Relaxed structures: P4/mmm FePt(101) on P63/mmc Ti2GaC(0001)

2 cells of FePt(101) on 3 of Ti2GaC(0001), with [11-1] along [1-100]; the film is strained by −0.2% and −2.7% in the plane and +1.6% along its normal. The learned potential PET-MAD placed the film on the substrate, for up to three pairs of terminations. DFT then relaxed up to 6 Å on each side of the interface, with the rest of the substrate held and the rest of the film rigid, and the same atoms of each slab alone.

The interface (6 C, 12 Fe, 6 Ga, 12 Pt and 12 Ti atoms), relaxed in r2SCAN+rVV10:
48
Lattice="0 5.3077 0 -4.5966 -2.6538 0 0 0 38.4" pbc="T T F"
Ga -4.595 -0.885 6.958
Ga -3.063 1.769 6.958
Ga -1.531 4.423 6.958
Ti -3.066 -1.769 9.084
Ti -1.534 0.885 9.084
Ti -0.002 3.539 9.084
C -3.067 -0.001 10.24
C -0.002 -0.001 10.24
C -1.534 2.653 10.24
Ti -1.535 -0.884 11.381
Ti -3.067 1.769 11.381
Ti -0.002 1.769 11.381
Ga -3.064 -1.769 13.539
Ga -1.532 0.885 13.539
Ga 0 3.538 13.539
Ti -4.589 -0.888 15.704
Ti -1.533 -0.878 15.72
Ti -3.069 1.765 15.717
C -1.54 2.654 16.828
C -3.05 0.009 16.869
C -0.007 5.295 16.865
Ti -3.093 -1.759 18.002
Ti -1.494 0.94 18.034
Ti -0.019 3.484 18.018
Pt -4.301 -0.986 20.196
Pt -1.945 2.98 20.22
Fe -4.283 1.714 20.422
Fe -2.053 0.257 20.467
Fe -2.753 -0.993 22.536
Pt -0.441 0.364 22.577
Pt -2.738 1.69 22.573
Fe -0.441 2.993 22.559
Pt -3.522 0.324 24.784
Fe -1.22 1.662 24.76
Fe -3.524 2.98 24.779
Pt -1.227 4.304 24.783
Pt -4.315 -1.045 26.99
Fe -2.017 0.282 26.99
Fe -4.315 1.609 26.99
Pt -2.017 2.936 26.99
Fe -2.823 -1.115 29.222
Pt -0.525 0.212 29.222
Pt -2.823 1.539 29.222
Fe -0.525 2.866 29.222
Pt -3.63 0.142 31.453
Fe -1.331 1.469 31.453
Fe -3.63 2.796 31.453
Pt -1.331 4.123 31.453

The strained slab of P4/mmm FePt(101) alone (12 Fe and 12 Pt atoms), relaxed in r2SCAN+rVV10:
24
Lattice="0 5.3077 0 -4.5966 -2.6538 0 0 0 25.6" pbc="T T F"
Fe -1.863 0.649 7.141
Fe -4.152 1.971 7.141
Pt -4.152 -0.672 7.406
Pt -1.847 3.32 7.405
Pt -0.635 0.112 9.386
Pt -2.933 1.439 9.386
Fe -2.942 -1.233 9.613
Fe -0.646 2.749 9.613
Pt -3.687 0.134 11.715
Fe -1.405 1.437 11.691
Fe -3.699 2.761 11.691
Pt -1.387 4.118 11.717
Pt -4.457 -1.201 13.916
Fe -2.159 0.126 13.916
Fe -4.457 1.453 13.916
Pt -2.159 2.779 13.916
Fe -2.966 -1.271 16.147
Pt -0.667 0.056 16.147
Pt -2.966 1.382 16.147
Fe -0.667 2.709 16.147
Pt -3.772 -0.014 18.379
Fe -1.474 1.313 18.379
Fe -3.772 2.639 18.379
Pt -1.474 3.966 18.379

The interface (6 C, 12 Fe, 6 Ga, 12 Pt and 12 Ti atoms), relaxed in r2SCAN+rVV10:
48
Lattice="0 5.3077 0 -4.5966 -2.6538 0 0 0 38.4" pbc="T T F"
Ti -4.596 -0.885 7.004
Ti -3.063 1.769 7.004
Ti -1.531 4.423 7.004
C -3.062 -0.001 8.148
C -4.594 2.653 8.148
C -1.53 2.653 8.148
Ti -4.593 0.885 9.289
Ti -1.529 0.885 9.289
Ti -3.061 3.539 9.289
Ga -1.532 -0.885 11.452
Ga -3.064 1.769 11.452
Ga 0 1.769 11.452
Ti -4.595 0.881 13.629
Ti -1.535 0.882 13.629
Ti -3.066 3.535 13.632
C -3.065 -0.001 14.771
C -1.538 2.645 14.767
C -4.588 2.65 14.767
Ti -3.07 1.764 15.931
Ti -0.007 1.764 15.899
Ti -1.52 4.418 15.895
Ga -2.978 -1.58 18.049
Ga -1.492 0.752 18.07
Ga -0.137 3.486 18.116
Fe -3.407 0.421 20.245
Pt -1.122 1.884 20.238
Pt -3.527 3.027 20.286
Fe -1.254 4.455 20.281
Pt -2.015 0.355 22.441
Fe -4.322 -1.016 22.519
Pt -4.338 1.637 22.476
Fe -2.045 2.986 22.517
Pt -2.787 -0.983 24.695
Fe -0.494 0.338 24.674
Fe -2.791 1.666 24.675
Pt -0.495 2.986 24.711
Fe -3.575 0.309 26.903
Pt -1.276 1.636 26.903
Pt -3.575 2.963 26.903
Fe -1.276 4.29 26.903
Fe -4.381 -1.088 29.135
Pt -2.083 0.239 29.135
Pt -4.381 1.566 29.135
Fe -2.083 2.893 29.135
Pt -2.889 -1.158 31.366
Fe -0.591 0.169 31.366
Fe -2.889 1.496 31.366
Pt -0.591 2.823 31.366
